Relaxed crystal structures

Rb2AgBrF8 (Immm), relaxed in r2SCAN:
{"group": "Immm", "cell": {"a": 5.09, "b": 6.446, "c": 12.169}, "sites": [["Rb", "4i", 0, 0, 0.2186], ["Ag", "2b", 0, 0.5, 0.5], ["Br", "2d", 0.5, 0, 0.5], ["F", "4g", 0, 0.2025, 0], ["F", "4j", 0.5, 0, 0.3423], ["F", "8l", 0, 0.296, 0.3846]]}

Rb3OBr (Pm-3m), relaxed in r2SCAN:
{"group": "Pm-3m", "cell": {"a": 5.479}, "sites": [["O", "1a", 0, 0, 0], ["Br", "1b", 0.5, 0.5, 0.5], ["Rb", "3d", 0.5, 0, 0]]}

RbCdBr3 (P4/mbm), relaxed in r2SCAN:
{"group": "P4/mbm", "cell": {"a": 7.598, "c": 5.651}, "sites": [["Cd", "2a", 0, 0, 0], ["Rb", "2c", 0, 0.5, 0.5], ["Br", "2b", 0, 0, 0.5], ["Br", "4g", 0.1929, 0.6929, 0]]}

RbMgBr3 (P4/mbm), relaxed in r2SCAN:
{"group": "P4/mbm", "cell": {"a": 7.461, "c": 5.42}, "sites": [["Mg", "2a", 0, 0, 0], ["Rb", "2c", 0, 0.5, 0.5], ["Br", "2b", 0, 0, 0.5], ["Br", "4g", 0.2126, 0.7126, 0]]}

RbMgIBr2 (P4/mbm), relaxed in r2SCAN:
{"group": "P4/mbm", "cell": {"a": 7.407, "c": 5.966}, "sites": [["Mg", "2a", 0, 0, 0], ["Rb", "2c", 0, 0.5, 0.5], ["I", "2b", 0, 0, 0.5], ["Br", "4g", 0.1942, 0.6942, 0]]}

RbMgI2Br (P4/mbm), relaxed in r2SCAN:
{"group": "P4/mbm", "cell": {"a": 8.326, "c": 5.263}, "sites": [["Mg", "2a", 0, 0, 0], ["Rb", "2c", 0, 0.5, 0.5], ["Br", "2b", 0, 0, 0.5], ["I", "4g", 0.239, 0.739, 0]]}

Rb2MgCdBr6 (P4/m), relaxed in r2SCAN:
{"group": "P4/m", "cell": {"a": 7.518, "c": 5.561}, "sites": [["Cd", "1a", 0, 0, 0], ["Mg", "1c", 0.5, 0.5, 0], ["Rb", "2f", 0, 0.5, 0.5], ["Br", "1b", 0, 0, 0.5], ["Br", "1d", 0.5, 0.5, 0.5], ["Br", "4j", 0.3055, 0.2048, 0]]}

Rb2MgHgBr6 (P4/m), relaxed in r2SCAN:
{"group": "P4/m", "cell": {"a": 7.556, "c": 5.593}, "sites": [["Hg", "1a", 0, 0, 0], ["Mg", "1c", 0.5, 0.5, 0], ["Rb", "2f", 0, 0.5, 0.5], ["Br", "1b", 0, 0, 0.5], ["Br", "1d", 0.5, 0.5, 0.5], ["Br", "4j", 0.3118, 0.2035, 0]]}

RbCdBrCl2 (P4/mbm), relaxed in PBEsol:
{"group": "P4/mbm", "cell": {"a": 7.142, "c": 5.553}, "sites": [["Cd", "2a", 0, 0, 0], ["Rb", "2c", 0, 0.5, 0.5], ["Br", "2b", 0, 0, 0.5], ["Cl", "4g", 0.189, 0.689, 0]]}

Rb2MgZnBr6 (P4/m), relaxed in PBEsol:
{"group": "P4/m", "cell": {"a": 7.298, "c": 5.381}, "sites": [["Zn", "1a", 0, 0, 0], ["Mg", "1c", 0.5, 0.5, 0], ["Rb", "2f", 0, 0.5, 0.5], ["Br", "1b", 0, 0, 0.5], ["Br", "1d", 0.5, 0.5, 0.5], ["Br", "4j", 0.2894, 0.2027, 0]]}

Rb2Cd2Br5Cl (P4/m), relaxed in PBEsol:
{"group": "P4/m", "cell": {"a": 7.541, "c": 5.456}, "sites": [["Cd", "1a", 0, 0, 0], ["Cd", "1c", 0.5, 0.5, 0], ["Rb", "2f", 0, 0.5, 0.5], ["Br", "1b", 0, 0, 0.5], ["Cl", "1d", 0.5, 0.5, 0.5], ["Br", "4j", 0.306, 0.1961, 0]]}

Rb2MgZnBr6 (P4/m), relaxed in r2SCAN:
{"group": "P4/m", "cell": {"a": 7.394, "c": 5.396}, "sites": [["Zn", "1a", 0, 0, 0], ["Mg", "1c", 0.5, 0.5, 0], ["Rb", "2f", 0, 0.5, 0.5], ["Br", "1b", 0, 0, 0.5], ["Br", "1d", 0.5, 0.5, 0.5], ["Br", "4j", 0.2831, 0.2103, 0]]}
